Relaxed structures from a DFT study of these cases:
- Al on Zr's site in ZrAl (Cmcm)
- interstitial Zr in ZrAl (Cmcm)
- Zr on Al's site in ZrAl (Cmcm)
- Al vacancy in ZrAl (Cmcm)
- Zr vacancy in ZrAl (Cmcm)
- interstitial Al in ZrAl (Cmcm)

They can include metastable forms and reference structures, such as a clean host or a free molecule. Learned potentials proposed many of the starting structures, and made any amorphous part.

A periodic cell (Al96Zr97), relaxed in r2SCAN:
193
Lattice="0 0 -17.0987 10.111 -10.9044 -8.5494 -10.111 -10.9044 8.5494" pbc="T T T"
Zr 6.749 -12.612 -22.466
Al 8.427 -10.161 -22.36
Zr 5.038 -14.627 -20.304
Al 5.037 -11.696 -20.301
Al 8.397 -11.698 -20.274
Zr 6.703 -9.17 -20.303
Zr 1.617 -18.089 -18.167
Al 3.334 -15.603 -18.167
Zr 3.358 -12.654 -18.167
Zr 6.71 -12.659 -18.167
Al 1.654 -10.144 -18.167
Al 5.042 -10.145 -18.167
Al 8.376 -10.132 -18.167
Zr 1.69 -7.208 -18.167
Zr 5.037 -7.193 -18.167
Al 3.362 -4.67 -18.167
Al 8.397 -11.698 -16.06
Zr 3.345 -9.16 -16.067
Al 0 -17.05 -16
Al 3.339 -17.126 -16.015
Zr 1.686 -14.604 -16.012
Zr 5.038 -14.627 -16.031
Al 1.681 -11.679 -16.03
Al 5.037 -11.696 -16.034
Zr 0 -9.184 -16.013
Zr 6.703 -9.17 -16.032
Al 0 -6.258 -16.011
Al 3.357 -6.218 -16.028
Zr 1.671 -3.711 -16.022
Zr 0 -19.9 -15.715
Al 8.427 -10.161 -13.975
Al -3.371 -15.577 -13.878
Al 3.371 -15.577 -13.878
Al 0 -15.547 -13.861
Zr -3.353 -12.656 -13.889
Zr 3.353 -12.656 -13.889
Zr 0 -12.616 -13.885
Zr 6.749 -12.612 -13.869
Al -1.702 -10.129 -13.897
Al 1.702 -10.129 -13.897
Al 4.954 -10.147 -13.937
Zr -1.687 -7.19 -13.878
Zr 1.687 -7.19 -13.878
Zr 5.051 -7.187 -13.908
Al -3.37 -4.664 -13.889
Al 0 -4.687 -13.881
Al 3.37 -4.664 -13.889
Zr -1.683 -18.082 -13.841
Zr 1.683 -18.082 -13.841
Zr 0 -1.754 -13.839
Zr 6.678 -9.127 -11.997
Zr -5.065 -14.601 -11.752
Zr 5.065 -14.601 -11.752
Al -5.029 -11.663 -11.758
Al -1.682 -11.669 -11.754
Al 1.682 -11.669 -11.754
Al 5.029 -11.663 -11.758
Zr -3.355 -9.153 -11.765
Zr 0 -9.163 -11.773
Zr 3.355 -9.153 -11.765
Al -3.395 -6.227 -11.751
Al 3.395 -6.227 -11.751
Zr 0 -20.075 -11.701
Al -3.387 -17.122 -11.739
Al 0 -17.114 -11.731
Al 3.387 -17.122 -11.739
Zr -1.693 -14.607 -11.738
Zr 1.693 -14.607 -11.738
Al 8.491 -11.608 -11.72
Al 0 -6.23 -11.746
Zr -1.69 -3.723 -11.745
Zr 1.69 -3.723 -11.745
Zr -1.692 -18.089 -9.618
Zr 1.692 -18.089 -9.618
Al -3.391 -15.574 -9.618
Al 0 -15.57 -9.618
Al 3.391 -15.574 -9.618
Zr -6.761 -12.653 -9.618
Zr 6.761 -12.653 -9.618
Zr -3.361 -12.635 -9.618
Zr 0 -12.638 -9.618
Zr 3.361 -12.635 -9.618
Al -4.947 -10.119 -9.618
Al -1.658 -10.12 -9.618
Al 1.658 -10.12 -9.618
Al 4.947 -10.119 -9.618
Al -7.543 -9.931 -9.618
Al 7.543 -9.931 -9.618
Zr -5.117 -7.214 -9.618
Zr -1.697 -7.178 -9.618
Zr 1.697 -7.178 -9.618
Zr 5.117 -7.214 -9.618
Al -3.394 -4.69 -9.618
Al 0 -4.679 -9.618
Al 3.394 -4.69 -9.618
Zr 0 -1.733 -9.618
Zr 0 -20.075 -7.535
Al -3.387 -17.122 -7.497
Al 0 -17.114 -7.505
Al 3.387 -17.122 -7.497
Zr -5.065 -14.601 -7.484
Zr -1.693 -14.607 -7.498
Zr 1.693 -14.607 -7.498
Zr 5.065 -14.601 -7.484
Al -5.029 -11.663 -7.478
Al -1.682 -11.669 -7.482
Al 1.682 -11.669 -7.482
Al 5.029 -11.663 -7.478
Al -8.491 -11.608 -7.516
Al 8.491 -11.608 -7.516
Zr -3.355 -9.153 -7.471
Zr 0 -9.163 -7.463
Zr 3.355 -9.153 -7.471
Al -3.395 -6.227 -7.485
Al 0 -6.23 -7.49
Al 3.395 -6.227 -7.485
Zr -1.69 -3.723 -7.491
Zr 1.69 -3.723 -7.491
Zr -6.678 -9.127 -7.239
Zr 6.678 -9.127 -7.239
Zr -1.683 -18.082 -5.395
Zr 1.683 -18.082 -5.395
Al -3.371 -15.577 -5.358
Al 3.371 -15.577 -5.358
Al 0 -15.547 -5.375
Zr -6.749 -12.612 -5.367
Zr 0 -12.616 -5.351
Zr -1.687 -7.19 -5.358
Zr 1.687 -7.19 -5.358
Al 0 -4.687 -5.355
Zr 0 -1.754 -5.397
Zr -3.353 -12.656 -5.347
Zr 3.353 -12.656 -5.347
Al -8.427 -10.161 -5.261
Al -4.954 -10.147 -5.299
Al -1.702 -10.129 -5.339
Al 1.702 -10.129 -5.339
Al 4.954 -10.147 -5.299
Zr -5.051 -7.187 -5.328
Zr 5.051 -7.187 -5.328
Al -3.37 -4.664 -5.347
Al 3.37 -4.664 -5.347
Zr 0 -19.9 -3.521
Al -3.339 -17.126 -3.221
Al 0 -17.05 -3.236
Al 3.339 -17.126 -3.221
Zr -5.038 -14.627 -3.205
Zr -1.686 -14.604 -3.224
Zr 1.686 -14.604 -3.224
Al -8.397 -11.698 -3.176
Al -5.037 -11.696 -3.202
Al -1.681 -11.679 -3.206
Al 1.681 -11.679 -3.206
Zr -6.703 -9.17 -3.204
Zr -3.345 -9.16 -3.17
Zr 0 -9.184 -3.223
Zr 3.345 -9.16 -3.17
Al 0 -6.258 -3.225
Al -3.357 -6.218 -3.208
Al 3.357 -6.218 -3.208
Zr -1.671 -3.711 -3.214
Zr 1.671 -3.711 -3.214
Zr 0 -21.105 -1.069
Zr -1.617 -18.089 -1.069
Al -3.334 -15.603 -1.069
Al 0 -15.565 -1.069
Zr -6.71 -12.659 -1.069
Zr -3.358 -12.654 -1.069
Zr 0 -12.643 -1.069
Al -8.376 -10.132 -1.069
Al -5.042 -10.145 -1.069
Al -1.654 -10.144 -1.069
Zr -5.037 -7.193 -1.069
Zr -1.69 -7.208 -1.069
Al 0 -4.799 -1.069
Al -3.362 -4.67 -1.069
Zr 0 -2.035 -1.069
Al -8.397 -11.698 1.038
Zr -3.345 -9.16 1.032
Al -3.339 -17.126 1.084
Zr -5.038 -14.627 1.068
Zr -1.686 -14.604 1.087
Al -5.037 -11.696 1.065
Al -1.681 -11.679 1.069
Zr -6.703 -9.17 1.067
Al -3.357 -6.218 1.071
Zr -1.671 -3.711 1.076
Al -8.427 -10.161 3.124
Zr -6.749 -12.612 3.23
Al -4.954 -10.147 3.162
Zr -5.051 -7.187 3.191
Zr -6.678 -9.127 5.101
Al -8.491 -11.608 5.379

A periodic cell (Al96Zr97), relaxed in r2SCAN:
193
Lattice="0 0 -17.0987 10.111 -10.9044 -8.5494 -10.111 -10.9044 8.5494" pbc="T T T"
Zr 6.742 -12.655 -22.444
Al 8.412 -10.124 -22.448
Zr 5.055 -14.673 -20.301
Al 5.055 -11.701 -20.309
Al 8.407 -11.665 -20.314
Zr 6.726 -9.163 -20.313
Al 3.347 -15.571 -18.159
Zr 3.37 -12.642 -18.164
Zr 6.741 -12.642 -18.164
Al 1.717 -10.126 -18.177
Al 5.055 -10.141 -18.174
Al 8.394 -10.126 -18.177
Zr 1.676 -7.178 -18.196
Zr 5.055 -7.201 -18.157
Al 3.383 -4.681 -18.171
Zr 1.642 -18.098 -18.103
Zr 1.66 -14.624 -16.05
Zr 0.009 -9.177 -16.06
Zr 1.668 -3.73 -16.054
Zr -0.02 -20.066 -16.048
Al -0.093 -17.116 -16.046
Al 3.416 -17.132 -16.044
Zr 5.055 -14.609 -16.045
Al 1.668 -11.677 -16.041
Al 5.055 -11.679 -16.033
Al 8.443 -11.677 -16.041
Zr 3.38 -9.176 -16.03
Zr 6.731 -9.176 -16.03
Al 0.004 -6.235 -16.039
Al 3.352 -6.236 -16.041
Zr 1.632 -18.121 -14.011
Zr -1.703 -18.091 -13.873
Al -3.368 -15.577 -13.88
Al -0.033 -15.595 -13.915
Al 3.339 -15.546 -13.94
Zr 0.041 -12.677 -13.867
Zr -3.346 -12.615 -13.875
Zr 3.359 -12.626 -13.912
Zr 6.752 -12.626 -13.912
Al 1.676 -10.125 -13.898
Al 5.055 -10.137 -13.892
Al 8.435 -10.125 -13.898
Zr 1.68 -7.182 -13.883
Zr 5.055 -7.192 -13.919
Al -3.319 -4.666 -13.853
Al 0.012 -4.687 -13.886
Al 3.361 -4.683 -13.914
Zr -0.021 -1.745 -13.9
Al -1.535 -10.182 -13.829
Zr -1.625 -7.252 -13.838
Al 3.101 -17.061 -11.874
Zr -0.004 -20.083 -11.761
Al -3.398 -17.129 -11.752
Al 0.047 -17.145 -11.776
Zr 5.055 -14.704 -11.757
Zr -5.055 -14.601 -11.754
Zr 1.631 -14.551 -11.806
Al -5.055 -11.672 -11.752
Al 1.711 -11.653 -11.751
Al 5.055 -11.708 -11.762
Al 8.4 -11.653 -11.751
Zr -3.334 -9.175 -11.751
Zr 3.374 -9.164 -11.766
Zr 6.737 -9.164 -11.766
Al 3.401 -6.221 -11.769
Zr 1.708 -3.718 -11.763
Zr -1.67 -14.647 -11.74
Al -1.651 -11.705 -11.73
Zr 0.046 -9.149 -11.71
Al -3.207 -6.208 -11.702
Al 0.004 -6.216 -11.735
Zr -1.647 -3.681 -11.735
Al 3.249 -15.563 -9.661
Zr -5.055 -7.164 -9.692
Zr -0.013 -1.733 -9.652
Zr 1.71 -18.204 -9.648
Zr -1.676 -18.083 -9.647
Al -3.383 -15.586 -9.621
Al 0.041 -15.604 -9.631
Zr 3.373 -12.656 -9.619
Zr 6.738 -12.656 -9.619
Zr -6.748 -12.644 -9.621
Zr -3.363 -12.644 -9.621
Zr 0.031 -12.649 -9.616
Al -8.448 -10.141 -9.617
Al -5.055 -10.114 -9.628
Al -1.663 -10.141 -9.617
Al 1.727 -10.13 -9.609
Al 5.055 -10.149 -9.624
Al 8.384 -10.13 -9.609
Zr -1.642 -7.193 -9.554
Zr 1.72 -7.188 -9.639
Zr 5.055 -7.199 -9.612
Al -3.347 -4.667 -9.61
Al 0.042 -4.668 -9.617
Al 3.408 -4.666 -9.627
Zr -0.009 -20.081 -7.511
Al -3.352 -17.141 -7.492
Al -0.004 -17.139 -7.49
Zr 5.055 -14.732 -7.504
Zr -5.055 -14.617 -7.488
Zr -1.668 -14.635 -7.504
Zr 1.65 -14.561 -7.462
Al -8.449 -11.696 -7.496
Al -5.055 -11.669 -7.507
Al -1.662 -11.696 -7.496
Al 1.705 -11.659 -7.48
Al 5.055 -11.725 -7.483
Al 8.406 -11.659 -7.48
Zr -6.762 -9.167 -7.499
Zr -3.349 -9.167 -7.499
Zr 0.02 -9.162 -7.499
Zr 3.392 -9.166 -7.477
Zr 6.719 -9.166 -7.477
Al -3.416 -6.228 -7.495
Al 0.093 -6.212 -7.496
Al 3.371 -6.219 -7.48
Zr -1.66 -3.72 -7.501
Zr 1.72 -3.704 -7.487
Al 3.062 -17.036 -7.45
Zr -1.632 -7.217 -5.462
Al -3.361 -15.587 -5.365
Zr -6.739 -12.646 -5.385
Zr -3.372 -12.646 -5.385
Zr 0.021 -12.649 -5.351
Al -8.465 -10.153 -5.378
Al -1.646 -10.153 -5.378
Al -5.055 -10.121 -5.389
Zr 5.055 -7.197 -5.353
Al 0.033 -4.691 -5.366
Al -3.339 -4.641 -5.39
Zr 1.625 -18.157 -5.288
Zr -1.68 -18.087 -5.333
Al -0.012 -15.591 -5.337
Al 3.319 -15.571 -5.303
Zr 3.369 -12.655 -5.345
Al 5.055 -10.152 -5.347
Al 1.699 -10.124 -5.349
Zr 1.703 -7.187 -5.324
Zr -5.055 -7.125 -5.285
Al 3.368 -4.672 -5.331
Zr -0.041 -1.772 -5.318
Zr -5.055 -14.61 -3.253
Zr -6.785 -9.137 -3.315
Zr -3.326 -9.137 -3.315
Al -3.101 -6.157 -3.325
Zr -1.631 -3.646 -3.257
Zr -0.046 -20.054 -3.16
Al -3.401 -17.125 -3.219
Al -0.004 -17.12 -3.186
Al 3.207 -17.113 -3.152
Zr -1.708 -14.622 -3.214
Zr 1.647 -14.585 -3.186
Al -8.43 -11.697 -3.236
Al -5.055 -11.661 -3.243
Al -1.681 -11.697 -3.236
Al 1.704 -11.665 -3.215
Zr 0.004 -9.179 -3.211
Zr 3.385 -9.163 -3.215
Al -0.047 -6.241 -3.227
Al 3.398 -6.225 -3.203
Zr 1.67 -3.743 -3.191
Zr -5.055 -6.934 -1.583
Zr -1.72 -18.092 -1.09
Al -3.408 -15.571 -1.077
Al -0.042 -15.572 -1.067
Zr 0.013 -12.637 -1.103
Al -8.402 -10.17 -1.101
Al -1.709 -10.17 -1.101
Zr -1.71 -7.3 -1.099
Al -3.249 -4.659 -1.111
Al -0.041 -4.699 -1.082
Zr -0.031 -1.745 -1.066
Zr -6.72 -12.612 -1.044
Zr -3.391 -12.612 -1.044
Zr -5.055 -9.892 -1.04
Al -5.055 -7.539 0.93
Al -3.371 -17.124 1.07
Zr -5.055 -14.618 1.101
Zr -1.72 -14.608 1.062
Al -8.523 -11.719 1.081
Al -5.055 -11.677 1.128
Al -1.588 -11.719 1.081
Al -3.062 -6.132 1.099
Zr -1.65 -3.657 1.088
Zr -6.956 -9.297 1.192
Zr -3.155 -9.297 1.192
Zr -6.765 -12.615 3.224
Al -5.055 -10.074 3.234
Al -8.576 -10.182 3.27
Zr -5.055 -7.091 3.509
Zr -6.777 -9.175 5.347
Al -8.46 -11.705 5.369

A periodic cell (Al97Zr96), relaxed in r2SCAN:
193
Lattice="0 0 -17.0987 10.111 -10.9044 -8.5494 -10.111 -10.9044 8.5494" pbc="T T T"
Zr 6.73 -12.646 -22.442
Al 8.337 -10.097 -22.442
Zr 5.061 -14.627 -20.282
Al 5.059 -11.68 -20.301
Al 8.339 -11.643 -20.266
Zr 6.718 -9.146 -20.276
Zr 1.685 -18.117 -18.178
Al 3.342 -15.59 -18.171
Zr 3.366 -12.644 -18.17
Al 1.685 -10.102 -18.17
Al 5.034 -10.143 -18.159
Al 8.423 -10.115 -18.151
Zr 5.098 -7.229 -18.195
Zr 1.685 -7.118 -18.166
Al 3.575 -4.705 -18.24
Zr 6.714 -12.647 -18.136
Zr 1.685 -3.826 -16.427
Al -0.071 -6.222 -16.066
Al 3.441 -6.222 -16.066
Zr -0.006 -20.114 -16.012
Al 0.02 -17.147 -16.034
Al 3.351 -17.147 -16.034
Zr 1.685 -14.608 -16.025
Zr 5.024 -14.622 -16.043
Al 1.685 -11.654 -16.033
Al 5.028 -11.678 -16.021
Al 8.412 -11.669 -16.02
Zr 6.726 -9.165 -16.028
Zr 0.002 -9.144 -16.029
Zr 3.368 -9.144 -16.029
Zr -1.661 -18.103 -13.893
Zr 1.685 -18.129 -13.893
Al -3.283 -15.592 -13.893
Al 0.011 -15.596 -13.893
Al 3.36 -15.596 -13.893
Zr -3.358 -12.641 -13.893
Zr 0.024 -12.642 -13.893
Zr 3.346 -12.642 -13.893
Zr 6.728 -12.641 -13.893
Al -1.667 -10.141 -13.893
Al 1.685 -10.08 -13.893
Al 5.037 -10.141 -13.893
Al 8.42 -10.119 -13.893
Zr -1.718 -7.233 -13.893
Zr 5.088 -7.233 -13.893
Zr 1.685 -7.071 -13.893
Al -3.396 -4.682 -13.893
Al -0.328 -4.743 -13.893
Al 3.698 -4.743 -13.893
Al 1.685 -3.385 -13.893
Zr -0.188 -1.599 -13.893
Zr -0.006 -20.114 -11.774
Al -3.339 -17.127 -11.769
Al 0.02 -17.147 -11.751
Al 3.351 -17.147 -11.751
Zr -5.012 -14.609 -11.845
Zr 1.685 -14.608 -11.761
Al -5.042 -11.669 -11.766
Al -1.658 -11.678 -11.765
Al 1.685 -11.654 -11.753
Al 5.028 -11.678 -11.765
Al 8.412 -11.669 -11.766
Zr -3.356 -9.165 -11.757
Zr 6.726 -9.165 -11.757
Zr 0.002 -9.144 -11.756
Zr 3.368 -9.144 -11.756
Zr -1.654 -14.622 -11.743
Zr 5.024 -14.622 -11.743
Al -3.371 -6.219 -11.745
Al -0.071 -6.222 -11.719
Al 3.441 -6.222 -11.719
Zr -1.738 -3.649 -11.709
Zr 1.685 -3.826 -11.358
Zr -1.681 -18.083 -9.616
Zr 1.685 -18.117 -9.608
Al -3.38 -15.584 -9.645
Al 0.028 -15.59 -9.614
Al 3.342 -15.59 -9.614
Zr -6.714 -12.642 -9.637
Zr -3.344 -12.647 -9.649
Zr 0.005 -12.644 -9.616
Zr 3.366 -12.644 -9.616
Zr 6.714 -12.647 -9.649
Al -8.426 -10.147 -9.605
Al -5.052 -10.115 -9.635
Al -1.663 -10.143 -9.626
Al 1.685 -10.102 -9.616
Al 5.034 -10.143 -9.626
Al 8.423 -10.115 -9.635
Zr -5.059 -7.179 -9.62
Zr -1.727 -7.229 -9.59
Zr 5.098 -7.229 -9.59
Zr 1.685 -7.118 -9.619
Al -3.36 -4.679 -9.591
Zr -0.027 -1.737 -9.599
Al -0.205 -4.705 -9.545
Al 3.575 -4.705 -9.545
Zr 1.685 -3.747 -7.564
Zr 0.006 -20.075 -7.476
Al -3.37 -17.123 -7.491
Al 0.004 -17.132 -7.478
Al 3.367 -17.132 -7.478
Zr -5.002 -14.553 -7.527
Zr -1.69 -14.627 -7.503
Zr 1.685 -14.614 -7.465
Zr 5.061 -14.627 -7.503
Al -8.426 -11.781 -7.465
Al -1.688 -11.68 -7.484
Al 1.685 -11.673 -7.482
Al 5.059 -11.68 -7.484
Al -4.969 -11.643 -7.519
Al 8.339 -11.643 -7.519
Zr -6.735 -9.209 -7.462
Zr -0.007 -9.173 -7.469
Zr 3.377 -9.173 -7.469
Zr -3.348 -9.146 -7.509
Zr 6.718 -9.146 -7.509
Al -3.402 -6.222 -7.467
Al -0.021 -6.243 -7.46
Al 3.392 -6.243 -7.46
Zr -1.728 -3.705 -7.391
Zr -1.691 -18.09 -5.343
Zr 1.685 -18.097 -5.343
Al -3.345 -15.587 -5.343
Al -0.017 -15.576 -5.343
Al 3.387 -15.576 -5.343
Zr -3.36 -12.646 -5.343
Zr -0.001 -12.63 -5.343
Zr 3.371 -12.63 -5.343
Zr -6.553 -12.503 -5.343
Al -8.426 -10.169 -5.343
Al -4.966 -10.097 -5.343
Al -1.705 -10.128 -5.343
Al 1.685 -10.132 -5.343
Al 5.076 -10.128 -5.343
Zr -5.08 -7.199 -5.343
Zr -1.704 -7.178 -5.343
Zr 1.685 -7.202 -5.343
Zr 5.074 -7.178 -5.343
Al -3.458 -4.687 -5.343
Al 0.06 -4.672 -5.343
Al 3.31 -4.672 -5.343
Zr -0.011 -1.738 -5.343
Zr -1.728 -3.705 -3.295
Zr 0.006 -20.075 -3.211
Al -3.37 -17.123 -3.195
Al 0.004 -17.132 -3.209
Al 3.367 -17.132 -3.209
Zr -5.002 -14.553 -3.159
Zr -1.69 -14.627 -3.184
Zr 1.685 -14.614 -3.222
Al -8.426 -11.781 -3.222
Al -1.688 -11.68 -3.203
Al 1.685 -11.673 -3.204
Al -4.969 -11.643 -3.167
Zr -6.735 -9.209 -3.224
Zr -0.007 -9.173 -3.218
Zr 3.377 -9.173 -3.218
Zr -3.348 -9.146 -3.177
Al -3.402 -6.222 -3.22
Al -0.021 -6.243 -3.227
Al 3.392 -6.243 -3.227
Zr 1.685 -3.747 -3.122
Zr -1.681 -18.083 -1.071
Al 0.028 -15.59 -1.073
Zr 0.005 -12.644 -1.071
Al -8.426 -10.147 -1.082
Al -5.052 -10.115 -1.052
Al -1.663 -10.143 -1.061
Zr -5.059 -7.179 -1.067
Zr -1.727 -7.229 -1.097
Al -3.36 -4.679 -1.096
Al -0.205 -4.705 -1.142
Zr -0.027 -1.737 -1.088
Al -3.38 -15.584 -1.042
Zr -6.714 -12.642 -1.049
Zr -3.344 -12.647 -1.038
Zr -1.738 -3.649 1.022
Al -3.339 -17.127 1.082
Zr -1.654 -14.622 1.056
Al -8.426 -11.693 1.071
Al -5.042 -11.669 1.079
Al -1.658 -11.678 1.078
Zr -6.746 -9.17 1.073
Zr -3.356 -9.165 1.07
Al -3.371 -6.219 1.058
Zr -5.012 -14.609 1.158
Zr -6.73 -12.643 3.206
Al -8.426 -10.141 3.206
Al -5.05 -10.119 3.206
Zr -5.05 -7.185 3.206
Al -8.426 -11.693 5.341
Zr -6.746 -9.17 5.339

A periodic cell (Al97Zr96), relaxed in r2SCAN:
193
Lattice="0 0 -17.0987 10.111 -10.9044 -8.5494 -10.111 -10.9044 8.5494" pbc="T T T"
Zr 6.735 -12.629 -22.444
Al 8.434 -10.129 -22.415
Zr 5.06 -14.659 -20.286
Al 5.034 -11.692 -20.309
Al 8.393 -11.672 -20.291
Zr 6.707 -9.167 -20.317
Zr 1.495 -17.953 -18.167
Al 3.367 -15.619 -18.167
Zr 3.368 -12.675 -18.167
Zr 6.714 -12.649 -18.167
Al 1.694 -10.141 -18.167
Al 5.043 -10.142 -18.167
Al 8.337 -10.137 -18.167
Zr 1.707 -7.187 -18.167
Zr 5.029 -7.188 -18.167
Al 3.369 -4.626 -18.167
Zr -0.055 -20.003 -15.984
Al 3.368 -17.231 -16.046
Al -0.089 -17.093 -15.992
Zr 1.677 -14.659 -16.048
Zr 5.06 -14.659 -16.049
Al 1.703 -11.692 -16.026
Al 5.034 -11.692 -16.026
Al 8.393 -11.672 -16.043
Zr 0.029 -9.167 -16.017
Zr 3.368 -9.154 -16.035
Zr 6.707 -9.167 -16.018
Al 0.025 -6.224 -16.039
Al 3.368 -6.2 -16.028
Zr 1.685 -3.689 -16.031
Zr -1.714 -18.097 -13.862
Zr 1.656 -18.092 -13.874
Al -3.394 -15.593 -13.885
Al -0.005 -15.565 -13.876
Al 3.368 -15.597 -13.906
Zr -3.33 -12.679 -13.921
Zr 3.368 -12.663 -13.882
Zr 0.002 -12.629 -13.891
Zr 6.735 -12.629 -13.891
Al -1.697 -10.129 -13.919
Al 1.711 -10.135 -13.889
Al 5.026 -10.135 -13.889
Al 8.434 -10.129 -13.92
Zr -1.661 -7.193 -13.924
Zr 1.688 -7.189 -13.89
Zr 5.049 -7.189 -13.89
Al -3.369 -4.66 -13.909
Al 0.02 -4.689 -13.901
Al 3.368 -4.648 -13.89
Zr -0.044 -1.775 -13.865
Al 3.368 -17.143 -11.753
Zr -5.06 -14.594 -11.754
Zr -1.702 -14.615 -11.754
Zr 1.689 -14.62 -11.751
Zr 5.048 -14.62 -11.751
Al -4.987 -11.672 -11.791
Al -1.687 -11.669 -11.766
Al 1.687 -11.678 -11.752
Al 5.05 -11.678 -11.752
Al 8.424 -11.669 -11.766
Zr -0.007 -9.173 -11.777
Zr 6.744 -9.173 -11.778
Zr -3.32 -9.099 -11.802
Al -3.285 -6.189 -11.794
Al -0.005 -6.226 -11.759
Al 3.368 -6.218 -11.757
Zr -1.664 -3.691 -11.784
Zr -0.045 -20.059 -11.666
Al -3.4 -17.128 -11.746
Al -0.015 -17.119 -11.745
Zr 3.368 -9.159 -11.74
Zr 1.677 -3.718 -11.744
Zr -1.7 -18.09 -9.618
Zr 1.673 -18.092 -9.618
Al -3.39 -15.591 -9.618
Al -0.007 -15.569 -9.618
Al 3.368 -15.591 -9.618
Zr -3.34 -12.683 -9.618
Zr -0.008 -12.635 -9.618
Zr 3.368 -12.642 -9.618
Zr 6.745 -12.635 -9.618
Zr -6.743 -12.522 -9.618
Al -8.755 -10.193 -9.618
Al -4.731 -10.193 -9.618
Al -1.662 -10.132 -9.618
Al 1.666 -10.122 -9.618
Al 5.07 -10.121 -9.618
Al 8.399 -10.132 -9.618
Al -6.743 -8.834 -9.618
Zr -1.676 -7.192 -9.618
Zr 1.682 -7.176 -9.618
Zr 5.054 -7.176 -9.618
Zr -4.87 -7.048 -9.618
Al -0.022 -4.674 -9.618
Al 3.368 -4.677 -9.618
Al -3.282 -4.642 -9.618
Zr -0.021 -1.724 -9.618
Zr -0.045 -20.059 -7.57
Al -3.4 -17.128 -7.49
Al -0.015 -17.119 -7.491
Al 3.368 -17.143 -7.483
Zr -5.06 -14.594 -7.482
Zr -1.702 -14.615 -7.482
Zr 1.689 -14.62 -7.485
Zr 5.048 -14.62 -7.485
Al -1.687 -11.669 -7.47
Al 1.687 -11.678 -7.484
Al 5.05 -11.678 -7.484
Al 8.424 -11.669 -7.47
Zr -0.007 -9.173 -7.459
Zr 3.368 -9.159 -7.496
Zr 6.744 -9.173 -7.458
Al -0.005 -6.226 -7.477
Al 3.368 -6.218 -7.479
Zr -1.664 -3.691 -7.452
Zr 1.677 -3.718 -7.492
Al -8.499 -11.672 -7.445
Al -4.987 -11.672 -7.445
Zr -3.32 -9.099 -7.434
Al -3.285 -6.189 -7.442
Zr -6.743 -9.276 -7.084
Zr -1.714 -18.097 -5.374
Zr 1.656 -18.092 -5.362
Al -3.394 -15.593 -5.351
Al -0.005 -15.565 -5.36
Zr 3.368 -12.663 -5.354
Zr -0.044 -1.775 -5.371
Al 3.368 -15.597 -5.33
Zr -3.33 -12.679 -5.315
Zr -6.743 -12.568 -5.345
Zr 0.002 -12.629 -5.345
Al -8.633 -10.154 -5.27
Al -4.853 -10.154 -5.27
Al -1.697 -10.129 -5.317
Al 1.711 -10.135 -5.347
Al 5.026 -10.135 -5.347
Zr -5.031 -7.187 -5.325
Zr -1.661 -7.193 -5.312
Zr 1.688 -7.189 -5.346
Zr 5.049 -7.189 -5.346
Al -3.369 -4.66 -5.327
Al 0.02 -4.689 -5.335
Al 3.368 -4.648 -5.346
Zr -0.055 -20.003 -3.252
Zr -6.743 -9.197 -3.29
Al 3.368 -17.231 -3.19
Al -3.369 -17.13 -3.209
Al -0.089 -17.093 -3.245
Zr 1.677 -14.659 -3.188
Zr -5.051 -14.622 -3.195
Zr -1.71 -14.596 -3.235
Al -8.449 -11.693 -3.185
Al -5.036 -11.693 -3.185
Al -1.656 -11.672 -3.192
Al 1.703 -11.692 -3.21
Zr 0.029 -9.167 -3.219
Zr 3.368 -9.154 -3.201
Al -3.359 -6.214 -3.196
Al 0.025 -6.224 -3.197
Al 3.368 -6.2 -3.209
Zr -1.673 -3.711 -3.205
Zr 1.685 -3.689 -3.205
Zr -3.329 -9.155 -3.117
Zr -1.698 -18.096 -1.069
Al -3.353 -15.578 -1.069
Al -0.091 -15.547 -1.069
Zr -6.743 -12.651 -1.069
Zr -3.354 -12.628 -1.069
Zr 0.023 -12.649 -1.069
Al -8.368 -10.122 -1.069
Al -5.118 -10.122 -1.069
Al -1.6 -10.137 -1.069
Zr -5.047 -7.188 -1.069
Zr -1.675 -7.186 -1.069
Al -3.367 -4.664 -1.069
Al 0.016 -4.687 -1.069
Zr -0.035 -1.778 -1.069
Al -8.449 -11.693 1.047
Al -5.036 -11.693 1.048
Zr -3.329 -9.155 0.98
Al -3.369 -17.13 1.072
Zr -5.051 -14.622 1.057
Zr -1.71 -14.596 1.097
Al -1.656 -11.672 1.055
Al -3.359 -6.214 1.058
Zr -1.673 -3.711 1.067
Zr -6.743 -9.197 1.152
Al -8.633 -10.154 3.133
Al -4.853 -10.154 3.133
Zr -6.743 -12.568 3.207
Zr -5.031 -7.187 3.187
Zr -6.743 -9.276 4.946
Al -8.499 -11.672 5.307
